Relaxed structures from a DFT study of CoCp2 adsorbed on bare Pt(111)

They can include metastable forms and reference structures, such as a clean host or a free molecule. Learned potentials proposed many of the starting structures, and made any amorphous part.

A slab (C10CoH10Pt64), relaxed in r2SCAN+rVV10 with the first 32 atoms held:
85
Lattice="11.1024 0 0 -5.5512 9.615 0 0 0 28" pbc="T T F"
Pt 0 1.603 5
Pt 2.776 1.603 5
Pt 5.551 1.603 5
Pt 8.327 1.603 5
Pt -1.388 4.006 5
Pt 1.388 4.006 5
Pt 4.163 4.006 5
Pt 6.939 4.006 5
Pt -2.776 6.41 5
Pt 0 6.41 5
Pt 2.776 6.41 5
Pt 5.551 6.41 5
Pt -4.163 8.814 5
Pt -1.388 8.814 5
Pt 1.388 8.814 5
Pt 4.163 8.814 5
Pt 1.388 0.801 7.266
Pt 4.163 0.801 7.266
Pt 6.939 0.801 7.266
Pt 9.715 0.801 7.266
Pt 0 3.205 7.266
Pt 2.776 3.205 7.266
Pt 5.551 3.205 7.266
Pt 8.327 3.205 7.266
Pt -1.388 5.609 7.266
Pt 1.388 5.609 7.266
Pt 4.163 5.609 7.266
Pt 6.939 5.609 7.266
Pt -2.776 8.012 7.266
Pt 0 8.012 7.266
Pt 2.776 8.012 7.266
Pt 5.551 8.012 7.266
Pt 8.33 0.002 9.508
Pt 11.1 -0.001 9.506
Pt -1.388 2.416 9.528
Pt 1.391 2.401 9.505
Pt 4.166 2.405 9.512
Pt 6.939 2.404 9.512
Pt -2.767 4.802 9.528
Pt -0.009 4.8 9.525
Pt 2.779 4.811 9.505
Pt 5.555 4.81 9.507
Pt -1.388 7.212 9.508
Pt 1.39 7.21 9.508
Pt 4.166 7.213 9.51
Pt 6.937 7.21 9.505
Pt -2.776 9.612 9.51
Pt 0.003 9.614 9.513
Pt 0.007 1.592 11.78
Pt 2.786 1.596 11.794
Pt 5.554 1.6 11.799
Pt 8.321 1.594 11.794
Pt 1.413 4 11.775
Pt 4.172 4.006 11.798
Pt 6.929 4.005 11.794
Pt -2.785 6.42 11.784
Pt 0.006 6.421 11.782
Pt 2.782 6.412 11.796
Pt 5.551 6.41 11.795
Pt -4.162 8.812 11.795
Pt -1.386 8.818 11.796
Pt 1.392 8.816 11.798
Pt 4.164 8.813 11.797
Pt -1.394 4.007 11.895
C -1.311 4.07 14.209
H 8.746 3.8 14.312
H -0.295 2.082 14.516
C -0.231 3.162 14.544
H -1.397 6.298 14.54
C -0.81 5.39 14.55
C 0.955 3.921 14.768
C 0.592 5.303 14.792
H 1.944 3.52 14.934
H 1.261 6.133 14.956
Co -0.405 4.294 16.213
H 8.203 3.618 17.282
H -0.836 1.915 17.595
C -1.89 3.886 17.552
H -1.961 6.12 17.629
C -0.797 2.987 17.716
C -1.391 5.209 17.734
C 0.368 3.75 18.032
C 0.001 5.124 18.043
H 1.36 3.355 18.188
H 0.664 5.958 18.208

A slab (C10CoH10Pt64), relaxed in r2SCAN+rVV10 with the first 32 atoms held:
85
Lattice="11.1024 0 0 -5.5512 9.615 0 0 0 28" pbc="T T F"
Pt 0 1.603 5
Pt 2.776 1.603 5
Pt 5.551 1.603 5
Pt 8.327 1.603 5
Pt -1.388 4.006 5
Pt 1.388 4.006 5
Pt 4.163 4.006 5
Pt 6.939 4.006 5
Pt -2.776 6.41 5
Pt 0 6.41 5
Pt 2.776 6.41 5
Pt 5.551 6.41 5
Pt -4.163 8.814 5
Pt -1.388 8.814 5
Pt 1.388 8.814 5
Pt 4.163 8.814 5
Pt 1.388 0.801 7.266
Pt 4.163 0.801 7.266
Pt 6.939 0.801 7.266
Pt 9.715 0.801 7.266
Pt 0 3.205 7.266
Pt 2.776 3.205 7.266
Pt 5.551 3.205 7.266
Pt 8.327 3.205 7.266
Pt -1.388 5.609 7.266
Pt 1.388 5.609 7.266
Pt 4.163 5.609 7.266
Pt 6.939 5.609 7.266
Pt -2.776 8.012 7.266
Pt 0 8.012 7.266
Pt 2.776 8.012 7.266
Pt 5.551 8.012 7.266
Pt 2.776 -0.001 9.511
Pt 5.553 0.001 9.514
Pt 8.33 0 9.51
Pt -1.387 2.403 9.514
Pt 1.389 2.402 9.51
Pt 4.165 2.404 9.514
Pt 6.94 2.403 9.514
Pt -2.775 4.806 9.514
Pt -0.003 4.808 9.515
Pt 2.778 4.809 9.51
Pt 5.553 4.809 9.511
Pt -4.164 7.213 9.508
Pt -1.386 7.213 9.512
Pt 1.391 7.212 9.512
Pt 4.167 7.213 9.509
Pt -5.55 9.613 9.508
Pt 0.004 1.594 11.789
Pt 2.782 1.6 11.799
Pt 5.553 1.603 11.802
Pt 8.324 1.597 11.8
Pt -1.398 3.997 11.808
Pt 1.402 4.004 11.787
Pt 4.171 4.006 11.8
Pt 6.933 4.005 11.799
Pt -2.782 6.417 11.785
Pt 0.01 6.423 11.796
Pt 2.788 6.415 11.792
Pt 5.553 6.412 11.798
Pt -4.161 8.815 11.798
Pt -1.386 8.821 11.798
Pt 1.393 8.822 11.8
Pt 4.166 8.815 11.797
C -1.191 4.136 14.512
H 0.48 2.649 14.649
H 9.029 3.514 14.559
C 0.161 3.681 14.617
C 1.016 4.823 14.634
C -1.171 5.565 14.569
C 0.192 5.992 14.578
H -2.037 6.21 14.558
H 0.537 7.014 14.639
H 2.093 4.811 14.699
Co -0.252 4.845 16.228
H -2.127 6.254 17.738
H 8.896 3.562 17.761
C -1.319 4.17 17.831
C -1.276 5.596 17.817
H 0.454 7.014 17.848
H 0.329 2.658 17.866
C 0.023 3.693 17.885
C 0.894 4.822 17.915
H 1.972 4.79 17.921
C 0.091 5.999 17.876

A slab (C10CoH10Pt64), relaxed in r2SCAN+rVV10 with the first 32 atoms held:
85
Lattice="11.1024 0 0 -5.5512 9.615 0 0 0 28" pbc="T T F"
Pt 0 1.603 5
Pt 2.776 1.603 5
Pt 5.551 1.603 5
Pt 8.327 1.603 5
Pt -1.388 4.006 5
Pt 1.388 4.006 5
Pt 4.163 4.006 5
Pt 6.939 4.006 5
Pt -2.776 6.41 5
Pt 0 6.41 5
Pt 2.776 6.41 5
Pt 5.551 6.41 5
Pt -4.163 8.814 5
Pt -1.388 8.814 5
Pt 1.388 8.814 5
Pt 4.163 8.814 5
Pt 1.388 0.801 7.266
Pt 4.163 0.801 7.266
Pt 6.939 0.801 7.266
Pt 9.715 0.801 7.266
Pt 0 3.205 7.266
Pt 2.776 3.205 7.266
Pt 5.551 3.205 7.266
Pt 8.327 3.205 7.266
Pt -1.388 5.609 7.266
Pt 1.388 5.609 7.266
Pt 4.163 5.609 7.266
Pt 6.939 5.609 7.266
Pt -2.776 8.012 7.266
Pt 0 8.012 7.266
Pt 2.776 8.012 7.266
Pt 5.551 8.012 7.266
Pt 2.778 0.001 9.498
Pt 5.546 0 9.495
Pt -1.38 2.405 9.498
Pt 1.403 2.437 9.526
Pt 4.162 2.42 9.502
Pt 6.938 2.405 9.503
Pt -2.775 4.813 9.497
Pt 5.54 4.802 9.5
Pt -4.159 7.211 9.497
Pt -1.372 7.204 9.508
Pt 4.144 7.184 9.527
Pt -5.543 9.61 9.499
Pt 2.78 9.61 9.498
Pt 0.024 4.802 9.551
Pt 2.746 4.829 9.639
Pt 1.406 7.195 9.552
Pt 0.006 1.59 11.759
Pt 2.807 1.578 11.761
Pt 5.56 1.601 11.793
Pt 8.325 1.608 11.777
Pt -1.408 4.017 11.761
Pt 4.196 3.991 11.813
Pt 6.949 4.002 11.793
Pt -2.768 6.411 11.8
Pt -0.021 6.426 11.814
Pt 5.595 6.397 11.755
Pt -4.142 8.806 11.795
Pt -1.385 8.812 11.8
Pt 1.366 8.833 11.756
Pt 4.184 8.825 11.761
Pt 1.401 4.002 12.037
Pt 2.79 6.405 12.047
H 3.739 8.065 13.642
H 0.49 2.425 13.715
C 1.032 3.38 13.996
C 3.185 7.118 13.973
H 3.103 2.619 14.505
H -0.676 4.785 14.483
H 4.9 5.737 14.495
H 1.129 7.92 14.47
C 2.238 3.185 14.826
C 0.246 4.325 14.816
C 3.98 6.207 14.818
C 1.991 7.359 14.805
Co 2.114 5.275 14.946
C 1.998 3.646 16.134
C 0.755 4.358 16.127
C 3.471 6.208 16.13
C 2.232 6.924 16.122
H 2.65 3.512 16.985
H 0.304 4.858 16.971
H 3.919 5.724 16.985
H 1.58 7.076 16.969

A slab (C10CoH10Pt64), relaxed in r2SCAN+rVV10 with the first 32 atoms held:
85
Lattice="11.1024 0 0 -5.5512 9.615 0 0 0 28" pbc="T T F"
Pt 0 1.603 5
Pt 2.776 1.603 5
Pt 5.551 1.603 5
Pt 8.327 1.603 5
Pt -1.388 4.006 5
Pt 1.388 4.006 5
Pt 4.163 4.006 5
Pt 6.939 4.006 5
Pt -2.776 6.41 5
Pt 0 6.41 5
Pt 2.776 6.41 5
Pt 5.551 6.41 5
Pt -4.163 8.814 5
Pt -1.388 8.814 5
Pt 1.388 8.814 5
Pt 4.163 8.814 5
Pt 1.388 0.801 7.266
Pt 4.163 0.801 7.266
Pt 6.939 0.801 7.266
Pt 9.715 0.801 7.266
Pt 0 3.205 7.266
Pt 2.776 3.205 7.266
Pt 5.551 3.205 7.266
Pt 8.327 3.205 7.266
Pt -1.388 5.609 7.266
Pt 1.388 5.609 7.266
Pt 4.163 5.609 7.266
Pt 6.939 5.609 7.266
Pt -2.776 8.012 7.266
Pt 0 8.012 7.266
Pt 2.776 8.012 7.266
Pt 5.551 8.012 7.266
Pt -0.008 0.034 9.541
Pt 2.779 0.004 9.502
Pt 5.557 0.005 9.507
Pt 8.33 0.009 9.507
Pt 4.162 2.41 9.503
Pt 6.945 2.408 9.503
Pt -2.762 4.794 9.522
Pt -0.012 4.802 9.537
Pt 2.772 4.806 9.503
Pt 5.556 4.809 9.505
Pt -4.163 7.212 9.497
Pt -1.388 7.212 9.509
Pt 1.389 7.209 9.508
Pt 4.168 7.219 9.502
Pt -1.364 2.418 9.584
Pt 1.372 2.397 9.554
Pt 2.807 1.612 11.786
Pt 5.557 1.61 11.793
Pt 8.311 1.607 11.779
Pt 1.413 4.035 11.787
Pt 4.17 4.014 11.797
Pt 6.928 4.019 11.79
Pt -2.781 6.427 11.787
Pt 0.016 6.432 11.792
Pt 2.783 6.419 11.797
Pt 5.55 6.413 11.793
Pt -4.152 8.807 11.759
Pt -1.378 8.821 11.791
Pt 1.391 8.822 11.796
Pt 4.157 8.799 11.789
Pt -1.399 4.046 11.921
Pt 0.017 1.583 12
H -1.483 4.214 13.455
C -0.037 1.734 13.948
H -3.045 8.736 14.233
H 5.591 7.698 14.314
H 9.072 0.877 14.487
H 1.944 2.63 14.47
C 9.962 1.402 14.808
C 0.958 2.328 14.799
C -3.683 8.697 15.109
C 6.111 8.144 15.154
Co 0.502 0.52 15.616
C -0.872 1.881 16.124
C 0.434 2.456 16.119
C -3.395 9.257 16.388
C 5.587 8.357 16.463
H 3.056 0.176 16.653
H 4.596 8.089 16.795
H 9.58 1.782 16.981
H 0.951 2.871 16.971
C -4.525 9.038 17.232
H -4.633 9.377 18.251

A slab (C10CoH10Pt64), relaxed in r2SCAN+rVV10 with the first 32 atoms held:
85
Lattice="11.1024 0 0 -5.5512 9.615 0 0 0 28" pbc="T T F"
Pt 0 1.603 5
Pt 2.776 1.603 5
Pt 5.551 1.603 5
Pt 8.327 1.603 5
Pt -1.388 4.006 5
Pt 1.388 4.006 5
Pt 4.163 4.006 5
Pt 6.939 4.006 5
Pt -2.776 6.41 5
Pt 0 6.41 5
Pt 2.776 6.41 5
Pt 5.551 6.41 5
Pt -4.163 8.814 5
Pt -1.388 8.814 5
Pt 1.388 8.814 5
Pt 4.163 8.814 5
Pt 1.388 0.801 7.266
Pt 4.163 0.801 7.266
Pt 6.939 0.801 7.266
Pt 9.715 0.801 7.266
Pt 0 3.205 7.266
Pt 2.776 3.205 7.266
Pt 5.551 3.205 7.266
Pt 8.327 3.205 7.266
Pt -1.388 5.609 7.266
Pt 1.388 5.609 7.266
Pt 4.163 5.609 7.266
Pt 6.939 5.609 7.266
Pt -2.776 8.012 7.266
Pt 0 8.012 7.266
Pt 2.776 8.012 7.266
Pt 5.551 8.012 7.266
Pt -0.001 0.011 9.516
Pt 5.552 0 9.509
Pt -1.38 2.408 9.521
Pt 1.38 2.406 9.517
Pt 4.162 2.403 9.507
Pt 6.941 2.402 9.506
Pt -2.765 4.799 9.514
Pt 2.768 4.801 9.515
Pt 5.552 4.811 9.504
Pt -4.16 7.213 9.5
Pt -1.366 7.198 9.546
Pt 1.372 7.198 9.548
Pt 4.159 7.212 9.502
Pt -2.778 9.609 9.498
Pt 2.777 9.609 9.501
Pt 0.001 4.825 9.563
Pt 0.001 1.548 11.842
Pt 2.799 1.589 11.79
Pt 5.552 1.606 11.799
Pt 8.305 1.59 11.791
Pt -1.431 4.01 11.827
Pt 1.44 4.003 11.818
Pt 4.176 4.005 11.795
Pt 6.928 4.005 11.791
Pt -2.797 6.419 11.777
Pt 2.804 6.412 11.79
Pt 5.552 6.409 11.796
Pt -4.166 8.809 11.799
Pt -1.407 8.834 11.78
Pt 1.403 8.833 11.785
Pt 4.164 8.807 11.797
Pt -0.008 6.44 11.993
H -0.006 3.182 12.666
C 0.231 6.577 13.933
H 8.563 4.269 14.247
H -3.417 6.793 14.38
H -0.514 8.632 14.414
H 1.044 4.578 14.52
C 0.79 5.587 14.814
C -0.028 7.728 14.758
C -2.52 4.895 15.133
C -2.985 6.236 15.204
Co -0.985 6.159 15.626
C 0.958 6.148 16.113
C 0.448 7.48 16.078
C -1.954 4.555 16.396
C -2.711 6.728 16.515
H -1.476 3.618 16.638
H -2.908 7.73 16.864
H 0.392 8.164 16.912
H 1.358 5.64 16.977
C -2.082 5.685 17.258
H -1.715 5.758 18.271

A slab (C10CoH10Pt64), relaxed in rev-vdW-DF2 with the first 32 atoms held:
85
Lattice="11.1835 0 0 -5.5917 9.6852 0 0 0 28.2044" pbc="T T F"
Pt 0 1.615 5.037
Pt 2.796 1.615 5.037
Pt 5.591 1.615 5.037
Pt 8.388 1.615 5.037
Pt -1.398 4.035 5.037
Pt 1.398 4.035 5.037
Pt 4.193 4.035 5.037
Pt 6.99 4.035 5.037
Pt -2.796 6.457 5.037
Pt 0 6.457 5.037
Pt 2.796 6.457 5.037
Pt 5.592 6.457 5.037
Pt -4.193 8.878 5.037
Pt -1.398 8.878 5.037
Pt 1.398 8.878 5.037
Pt 4.193 8.878 5.037
Pt 1.398 0.807 7.319
Pt 4.193 0.807 7.319
Pt 6.99 0.807 7.319
Pt 9.786 0.807 7.319
Pt 0 3.228 7.319
Pt 2.796 3.228 7.319
Pt 5.592 3.228 7.319
Pt 8.388 3.228 7.319
Pt -1.398 5.65 7.319
Pt 1.398 5.65 7.319
Pt 4.193 5.65 7.319
Pt 6.99 5.65 7.319
Pt -2.796 8.07 7.319
Pt 0 8.07 7.319
Pt 2.796 8.07 7.319
Pt 5.592 8.07 7.319
Pt 2.794 -0.001 9.579
Pt 5.595 0.001 9.581
Pt 8.392 0.001 9.577
Pt -1.398 2.43 9.596
Pt 1.399 2.42 9.577
Pt 4.195 2.422 9.582
Pt 6.991 2.421 9.581
Pt -2.786 4.835 9.596
Pt -0.01 4.838 9.593
Pt 2.796 4.844 9.577
Pt 5.595 4.843 9.578
Pt -1.398 7.266 9.575
Pt 1.403 7.264 9.575
Pt 4.197 7.264 9.579
Pt 6.988 7.261 9.575
Pt 5.59 9.683 9.574
Pt 0.006 1.599 11.865
Pt 2.802 1.612 11.879
Pt 5.593 1.615 11.882
Pt 8.383 1.605 11.877
Pt 1.411 4.033 11.865
Pt 4.199 4.036 11.881
Pt 6.983 4.032 11.877
Pt -2.8 6.465 11.863
Pt 0.008 6.477 11.86
Pt 2.801 6.458 11.878
Pt 5.593 6.455 11.88
Pt -4.193 8.877 11.878
Pt -1.397 8.886 11.878
Pt 1.403 8.882 11.881
Pt 4.196 8.876 11.879
Pt -1.397 4.028 11.973
C -1.283 4.059 14.335
H 9.123 3.297 14.42
H 0.589 2.827 14.649
H -2.468 5.963 14.63
C 0.112 3.805 14.661
C -1.504 5.458 14.66
C 0.763 5.055 14.906
C -0.236 6.083 14.883
H 1.828 5.201 15.068
H -0.067 7.145 15.05
Co -0.62 4.717 16.339
H 8.779 2.831 17.43
C -1.689 3.606 17.692
H -2.943 5.471 17.716
H 0.258 2.487 17.795
C -1.971 5 17.841
C -0.282 3.426 17.883
C 0.297 4.703 18.183
C -0.746 5.675 18.157
H -0.628 6.745 18.308
H 1.352 4.898 18.357

A slab (C10CoH10Pt64), relaxed in vdW-DF2 with the first 32 atoms held:
85
Lattice="11.6431 0 0 -5.8215 10.0832 0 0 0 29.3636" pbc="T T F"
Pt 0 1.681 5.243
Pt 2.911 1.681 5.243
Pt 5.821 1.681 5.243
Pt 8.732 1.681 5.243
Pt -1.456 4.201 5.243
Pt 1.456 4.201 5.243
Pt 4.366 4.201 5.243
Pt 7.277 4.201 5.243
Pt -2.911 6.722 5.243
Pt 0 6.722 5.243
Pt 2.911 6.722 5.243
Pt 5.821 6.722 5.243
Pt -4.366 9.243 5.243
Pt -1.456 9.243 5.243
Pt 1.456 9.243 5.243
Pt 4.366 9.243 5.243
Pt 1.456 0.84 7.62
Pt 4.366 0.84 7.62
Pt 7.277 0.84 7.62
Pt 10.188 0.84 7.62
Pt 0 3.361 7.62
Pt 2.911 3.361 7.62
Pt 5.821 3.361 7.62
Pt 8.732 3.361 7.62
Pt -1.456 5.882 7.62
Pt 1.456 5.882 7.62
Pt 4.366 5.882 7.62
Pt 7.277 5.882 7.62
Pt -2.911 8.402 7.62
Pt 0 8.402 7.62
Pt 2.911 8.402 7.62
Pt 5.821 8.402 7.62
Pt 2.91 0 9.976
Pt 5.823 0 9.978
Pt 8.734 -0.001 9.975
Pt 1.456 2.517 9.972
Pt 4.367 2.521 9.978
Pt 7.277 2.52 9.977
Pt 10.188 2.515 9.972
Pt -0.001 5.042 9.971
Pt 2.915 5.044 9.972
Pt 5.822 5.042 9.976
Pt 8.729 5.042 9.973
Pt -1.457 7.565 9.973
Pt 1.461 7.565 9.972
Pt 4.37 7.564 9.974
Pt 7.274 7.564 9.973
Pt 5.822 10.079 9.974
Pt 0.001 1.67 12.376
Pt 2.914 1.677 12.386
Pt 5.821 1.68 12.386
Pt 8.728 1.674 12.386
Pt -1.467 4.188 12.362
Pt 1.465 4.196 12.359
Pt 4.371 4.2 12.386
Pt 7.271 4.199 12.384
Pt -2.919 6.726 12.372
Pt 0.004 6.737 12.362
Pt 2.92 6.726 12.377
Pt 5.822 6.721 12.385
Pt -4.366 9.243 12.385
Pt -1.457 9.249 12.385
Pt 1.458 9.249 12.387
Pt 4.367 9.242 12.384
H -2.187 6.266 15.443
H 0.758 3.04 15.548
H -1.887 3.581 15.479
C 0.314 4.022 15.522
C -1.091 4.308 15.466
C 1.021 5.268 15.522
H 2.092 5.389 15.548
C -1.25 5.733 15.47
C 0.055 6.328 15.467
H 0.271 7.384 15.481
Co -0.227 5.153 17.213
H -2.367 6.11 18.842
H -1.806 3.469 18.902
C -1.086 4.271 18.931
C -1.384 5.673 18.898
C -0.143 6.392 18.923
H -0.031 7.463 18.887
H 0.879 3.19 18.972
C 0.339 4.123 18.967
C 0.922 5.434 18.964
H 1.976 5.657 18.966

A slab (C10CoH10Pt64), relaxed in rev-vdW-DF2 with the first 32 atoms held:
85
Lattice="11.1835 0 0 -5.5917 9.6852 0 0 0 28.2044" pbc="T T F"
Pt 0 1.615 5.037
Pt 2.796 1.615 5.037
Pt 5.591 1.615 5.037
Pt 8.388 1.615 5.037
Pt -1.398 4.035 5.037
Pt 1.398 4.035 5.037
Pt 4.193 4.035 5.037
Pt 6.99 4.035 5.037
Pt -2.796 6.457 5.037
Pt 0 6.457 5.037
Pt 2.796 6.457 5.037
Pt 5.592 6.457 5.037
Pt -4.193 8.878 5.037
Pt -1.398 8.878 5.037
Pt 1.398 8.878 5.037
Pt 4.193 8.878 5.037
Pt 1.398 0.807 7.319
Pt 4.193 0.807 7.319
Pt 6.99 0.807 7.319
Pt 9.786 0.807 7.319
Pt 0 3.228 7.319
Pt 2.796 3.228 7.319
Pt 5.592 3.228 7.319
Pt 8.388 3.228 7.319
Pt -1.398 5.65 7.319
Pt 1.398 5.65 7.319
Pt 4.193 5.65 7.319
Pt 6.99 5.65 7.319
Pt -2.796 8.07 7.319
Pt 0 8.07 7.319
Pt 2.796 8.07 7.319
Pt 5.592 8.07 7.319
Pt 5.592 0.003 9.571
Pt 8.386 0.006 9.577
Pt 11.182 -0.001 9.575
Pt -1.396 2.426 9.589
Pt 1.395 2.423 9.569
Pt 4.193 2.423 9.577
Pt 6.996 2.424 9.595
Pt 2.798 4.842 9.573
Pt 5.602 4.84 9.586
Pt 8.388 4.84 9.594
Pt -0.009 4.857 9.621
Pt 1.375 7.247 9.618
Pt -4.193 7.266 9.571
Pt -1.381 7.255 9.611
Pt 4.186 7.264 9.571
Pt -2.798 9.683 9.572
Pt 0.023 1.597 11.876
Pt 2.796 1.616 11.882
Pt 5.571 1.609 11.877
Pt 8.39 1.572 11.92
Pt -1.365 4.037 11.907
Pt 1.419 4.014 11.86
Pt 4.192 4.036 11.883
Pt 6.948 4.058 11.923
Pt -2.819 6.486 11.86
Pt 2.817 6.455 11.871
Pt 5.588 6.464 11.882
Pt -4.198 8.881 11.884
Pt -1.412 8.905 11.863
Pt 1.403 8.889 11.857
Pt 4.2 8.876 11.876
Pt 0.016 6.474 12.073
H 8.376 3.23 12.784
C -0.225 6.311 14.022
H 3.237 7.364 14.435
H 1.569 9.471 14.441
H -1.612 8.007 14.529
H 1.08 4.568 14.582
C 0.336 5.303 14.89
C -1.084 7.114 14.861
C 2.668 7.714 15.298
C 1.781 8.831 15.301
Co 0.757 7.108 15.748
C -0.245 5.421 16.193
C -1.128 6.548 16.174
C 2.61 7.1 16.59
C 1.171 8.91 16.594
H 3.146 6.202 16.889
H 0.416 9.633 16.895
H -1.702 6.929 17.016
H -0.027 4.788 17.05
C 1.691 7.845 17.397
H 1.403 7.614 18.42

A slab (C10CoH10Pt64), relaxed in vdW-DF2 with the first 32 atoms held:
85
Lattice="11.6431 0 0 -5.8215 10.0832 0 0 0 29.3636" pbc="T T F"
Pt 0 1.681 5.243
Pt 2.911 1.681 5.243
Pt 5.821 1.681 5.243
Pt 8.732 1.681 5.243
Pt -1.456 4.201 5.243
Pt 1.456 4.201 5.243
Pt 4.366 4.201 5.243
Pt 7.277 4.201 5.243
Pt -2.911 6.722 5.243
Pt 0 6.722 5.243
Pt 2.911 6.722 5.243
Pt 5.821 6.722 5.243
Pt -4.366 9.243 5.243
Pt -1.456 9.243 5.243
Pt 1.456 9.243 5.243
Pt 4.366 9.243 5.243
Pt 1.456 0.84 7.62
Pt 4.366 0.84 7.62
Pt 7.277 0.84 7.62
Pt 10.188 0.84 7.62
Pt 0 3.361 7.62
Pt 2.911 3.361 7.62
Pt 5.821 3.361 7.62
Pt 8.732 3.361 7.62
Pt -1.456 5.882 7.62
Pt 1.456 5.882 7.62
Pt 4.366 5.882 7.62
Pt 7.277 5.882 7.62
Pt -2.911 8.402 7.62
Pt 0 8.402 7.62
Pt 2.911 8.402 7.62
Pt 5.821 8.402 7.62
Pt 5.824 0.002 9.961
Pt 8.729 0.004 9.968
Pt 11.64 0.001 9.965
Pt -1.452 2.53 9.983
Pt 1.45 2.527 9.958
Pt 4.367 2.523 9.967
Pt 7.288 2.525 9.991
Pt -2.907 5.04 9.991
Pt 2.913 5.04 9.962
Pt 5.835 5.04 9.979
Pt -0.007 5.066 10.032
Pt -1.428 7.546 10.02
Pt 1.418 7.539 10.034
Pt -4.361 7.565 9.959
Pt 4.354 7.564 9.959
Pt -2.913 10.08 9.959
Pt -1.478 9.285 12.349
Pt 8.739 1.62 12.43
Pt 0.037 1.657 12.375
Pt 2.914 1.686 12.382
Pt 5.797 1.675 12.372
Pt -1.401 4.203 12.399
Pt 1.489 4.167 12.361
Pt 4.369 4.203 12.385
Pt 7.22 4.236 12.429
Pt 2.948 6.719 12.357
Pt 5.819 6.734 12.381
Pt -2.944 6.77 12.352
Pt -4.374 9.249 12.384
Pt 4.379 9.244 12.375
Pt 1.47 9.265 12.358
Pt 0.033 6.748 12.655
H 8.72 3.368 13.175
C -0.221 6.645 14.638
H 2.416 9.314 15.053
H 0.665 4.658 15.199
H 3.539 6.877 15.162
H -1.212 8.591 15.168
C 0.114 5.534 15.505
C -0.878 7.616 15.489
C 2.453 8.677 15.925
C 3.049 7.38 15.983
Co 0.98 7.231 16.39
C -0.418 5.774 16.815
C -1.035 7.069 16.804
C 1.86 8.952 17.203
C 2.828 6.849 17.299
H 1.311 9.843 17.463
H 3.138 5.876 17.645
H -1.515 7.555 17.64
H -0.348 5.107 17.66
C 2.103 7.826 18.059
H 1.769 7.719 19.078
